Relaxed point defects in Cs2PtSe2 (Immm)

Each is one defect in a periodic cell, named by the atoms that it adds and removes. Nearby atoms may have rearranged, and its site needn't be the most stable one. Unless it was free, the lattice is the bulk crystal's, which may come from another functional.

Pt in place of one Se atom (Cs20Pt11Se19, charge -1, atomic moments summing to 0.7 μB), loosely relaxed in r2SCAN+rVV10:
50
Lattice="9.5566 3.8772 5.3142 -9.5566 3.8772 5.3142 0 -7.7544 10.6283" pbc="T T T"
Cs -1.905 0.038 3.242
Cs 1.902 0.056 3.248
Se 0.001 -2.277 5.304
Se -3.858 2.263 5.319
Pt -0.009 2.256 5.3
Se 3.863 2.262 5.328
Pt -5.763 3.866 5.317
Pt -1.985 3.882 5.318
Pt 1.979 3.87 5.319
Pt 5.766 3.866 5.314
Cs -1.895 0.041 7.34
Cs 1.893 0.044 7.345
Cs -5.721 -0.008 7.388
Cs 5.727 -0.015 7.386
Cs 0.002 3.8 8.473
Cs -3.822 3.909 8.505
Cs 3.825 3.914 8.506
Cs 0.001 -3.88 8.557
Se -1.896 -6.142 10.611
Se 1.897 -6.14 10.621
Se -5.734 -1.618 10.643
Se -1.893 -1.604 10.634
Se 1.898 -1.606 10.635
Se 5.737 -1.62 10.643
Pt -7.644 -0.008 10.623
Pt -3.82 -0.007 10.627
Pt 0.003 0.016 10.62
Pt 3.823 -0.009 10.627
Pt 7.648 -0.011 10.623
Se -5.735 1.606 10.6
Se -1.921 1.613 10.62
Se 1.926 1.614 10.619
Se 5.737 1.603 10.598
Se -1.898 6.11 10.627
Se 1.9 6.11 10.639
Pt 0.001 7.744 10.63
Cs -0.001 3.862 12.695
Cs -0.004 -3.975 12.787
Cs -3.785 -3.828 12.761
Cs 3.793 -3.837 12.77
Cs -5.755 0.05 13.853
Cs -1.914 -0.048 13.887
Cs 1.921 -0.047 13.891
Cs 5.763 0.052 13.851
Se 0.003 -2.326 15.937
Se -3.944 -2.192 15.95
Se 3.951 -2.188 15.955
Se 0.004 2.254 15.957
Cs -1.921 -0.073 18.02
Cs 1.922 -0.072 18.026

Pt in place of one Cs atom (Cs19Pt11Se20, charge +1), relaxed in r2SCAN+rVV10:
50
Lattice="9.5566 3.8772 5.3142 -9.5566 3.8772 5.3142 0 -7.7544 10.6283" pbc="T T T"
Pt 1.899 -0.081 2.33
Cs -1.648 -0.009 3.223
Se -3.772 2.271 5.225
Se 0.048 -2.32 5.333
Se 0.049 2.33 5.317
Se 3.784 2.333 5.328
Pt -5.692 3.846 5.282
Se -7.64 2.315 5.697
Cs 1.911 0.017 7.278
Cs -1.892 0.018 7.361
Cs 5.717 0.018 7.361
Cs -5.697 -0.044 7.454
Cs -4.097 3.876 8.535
Cs 0.029 -3.861 8.581
Cs -0.061 3.857 8.575
Cs 3.887 3.86 8.582
Se -1.952 6.15 10.541
Se -1.899 -6.155 10.553
Se -1.9 -1.598 10.598
Se 1.914 -1.568 10.602
Se 5.729 -1.596 10.598
Pt -3.839 -0.021 10.638
Pt -0.007 0.025 10.596
Pt 3.833 0.026 10.595
Pt 7.667 -0.019 10.633
Se -1.947 1.609 10.607
Se 1.913 1.629 10.61
Se 5.773 1.609 10.608
Pt -0.032 7.727 10.595
Se -5.72 -1.659 10.691
Pt -7.643 -0.077 10.691
Se -5.777 1.556 10.651
Se 1.922 -6.287 11.082
Cs -3.762 -3.899 12.649
Cs -0.002 -3.821 12.752
Cs 3.832 -3.812 12.762
Cs -0.033 3.83 12.763
Cs -1.906 0.008 13.83
Cs 5.738 0.01 13.835
Cs -5.751 0.017 13.894
Cs 1.917 0.027 13.861
Pt -1.884 -3.854 15.91
Pt 5.716 -3.849 15.923
Se -3.825 -2.286 15.863
Pt 1.915 -3.795 16.002
Se -0.006 -2.218 15.981
Se 3.834 -2.215 15.992
Se -0.01 2.219 16.001
Cs -1.973 -0.022 17.966
Cs 1.913 -0.013 18.117
